Relaxed surfaces of Pb2GeTa4O13 (P21)

Miller indices refer to the conventional cell with roughly a = 10.6 Å, b = 7.5 Å, c = 7.5 Å, beta = 90.1°. A slab's termination, or an adsorbate's site, needn't be the most stable one. Unless it was free, the lattice is the bulk crystal's, which may come from another functional.

A (110) slab (4 Ge, 52 O, 8 Pb and 16 Ta atoms), relaxed in r2SCAN with the first 30 atoms held:
80
Lattice="7.4384 0 0 0.0036 12.9382 0 0 0 27.1838" pbc="T T F"
O 5.186 11.59 11.378
O 7.404 8.002 11.659
Ge 5.987 1.031 11.957
Pb 2.12 1.034 12.185
Ge 1.455 7.073 12.262
Pb 5.322 7.287 12.339
Pb 0.065 10.726 12.336
Ta 7.385 4.232 12.441
Ta 3.741 10.726 12.434
O 0.038 0.158 12.639
O 1.388 3.517 13.578
O 0.074 6.003 13.566
O 5.106 9.926 13.598
O 2.287 10.031 13.617
O 3.684 12.373 13.625
O 6.103 3.664 13.717
O 2.336 1.365 15.09
O 6.054 7.796 15.14
O 7.4 10.315 15.072
O 5.155 1.349 15.196
O 3.748 3.729 15.222
O 1.339 7.879 15.324
Ta 1.882 3.266 15.418
Ta 0.057 6.487 15.446
Pb 7.38 12.849 15.435
Ta 3.701 0.004 15.467
Ta 5.558 3.213 15.525
Ta 5.56 9.617 15.502
Ta 1.884 9.736 15.487
O 3.694 9.281 15.876
O 7.315 1.802 7.37
O 3.786 7.787 7.62
O 6.486 11.989 7.741
O 7.337 5.877 8.875
O 2.267 9.933 8.948
O 3.723 12.208 9.008
Ta 7.4 2.061 9.055
O 5.164 9.838 9.123
O 1.301 3.548 9.183
O 5.977 3.508 9.161
O 3.635 5.077 9.168
Ta 3.691 8.523 9.191
Pb 7.394 8.657 9.204
Ta 5.652 11.765 9.255
Ta 5.55 5.272 9.499
Ta 1.736 5.35 9.464
Ta 1.964 11.783 9.495
O 1.367 0.666 9.586
O 2.146 7.259 9.866
O 6.164 0.718 10.036
O 5.084 7.213 10.019
O 0.09 11.034 10.001
O 1.325 5.252 11.344
O 5.939 5.096 11.353
O 3.64 9.19 11.412
O 2.314 11.708 11.371
O 7.362 2.644 11.483
O 1.432 5.136 15.943
O 0.016 2.619 16.015
O 5.136 11.654 16.041
O 6.168 5.134 16.125
O 2.245 11.641 16.094
O 2.373 3.028 17.396
O 3.457 0.475 17.458
O 5.109 3.363 17.543
O 5.927 9.45 17.487
O 0.135 6.873 17.558
O 1.415 9.689 17.552
O 0.185 12.3 17.817
Ge 5.856 5.149 18.081
Ge 1.841 11.606 18.125
Pb 1.948 5.212 18.245
Ta 7.427 8.633 18.247
Ta 3.93 2.056 18.435
Pb 5.475 11.873 18.559
Pb 0.336 2.084 18.692
O 7.395 4.323 18.669
O 5.544 1.174 19.021
O 3.016 2.38 19.916
O 7.374 8.779 19.981

A (010) slab (4 Ge, 52 O, 8 Pb and 16 Ta atoms), relaxed in r2SCAN with the first 31 atoms held:
80
Lattice="7.4384 0 0 0.0036 10.5337 0 0 0 28.5555" pbc="T T F"
O 2.26 9.239 11.271
Pb 7.38 10.498 11.549
Ta 3.701 0.022 11.63
Ta 7.385 5.221 11.62
O 2.336 1.348 12.112
O 1.388 3.979 12.131
O 5.155 1.274 12.189
O 6.103 4.018 12.329
Ge 1.455 7.638 13.124
O 7.404 8.744 13.173
Pb 5.322 7.768 13.311
O 0.042 1.888 13.538
Ta 5.558 2.601 13.54
Ta 1.882 2.706 13.484
O 3.748 3.196 13.593
O 0.074 6.01 13.565
O 3.761 9.906 13.555
O 2.318 1.34 15.006
O 5.182 1.295 15.027
O 1.414 3.946 14.963
O 6.169 3.789 15.123
Pb 0.062 0.036 15.306
Ta 0.057 5.313 15.376
Ta 3.741 10.512 15.386
O 6.054 6.555 15.888
O 5.106 9.185 15.868
O 2.287 9.26 15.946
O 1.339 6.516 16.085
O 0.038 1.789 16.929
Ge 5.987 2.896 16.881
Pb 2.12 2.766 17.068
O 2.729 0.789 6.793
O 0.914 4.456 6.853
Pb 0.626 10.358 7.156
O 5.4 1.118 7.718
Pb 2.37 3.031 7.822
Ta 3.904 0.029 8.078
O 5.952 3.754 8.138
Ta 7.239 5.149 8.143
O 5.983 6.597 8.234
O 4.979 9.021 8.204
O 0.585 1.731 8.293
O 2.25 9.298 8.447
O 1.208 6.562 8.617
Ge 6.323 2.159 8.979
Ta 5.54 7.813 9.628
Ta 1.84 7.897 9.73
O 3.671 0.712 9.804
O 7.322 8.681 9.786
O 0.267 4.523 9.887
O 3.662 7.346 9.85
O 6.011 6.553 11.156
O 5.105 9.189 11.269
O 1.243 6.797 11.434
Ta 5.531 7.83 17.152
Ta 1.891 7.918 17.234
O 3.667 0.623 17.361
O 7.368 4.544 17.398
O 3.688 7.326 17.383
O 7.394 8.608 17.37
O 5.968 6.627 18.734
O 5.126 9.189 18.718
O 2.221 9.253 18.784
O 1.297 6.722 18.871
Pb 7.389 10.238 19.095
Ta 7.357 5.448 19.157
Ta 3.684 10.4 19.193
O 5.162 1.408 19.662
O 1.462 3.978 19.71
O 2.194 1.291 19.799
O 5.871 4.095 19.849
Pb 5.128 7.884 20.848
O 7.257 8.658 20.764
Ta 1.8 2.681 20.889
Ta 5.498 2.682 20.873
O 0.026 5.951 21.037
Ge 1.173 7.434 20.967
O 4.003 9.891 20.971
O 7.375 2.374 21.509
O 3.649 2.945 21.56
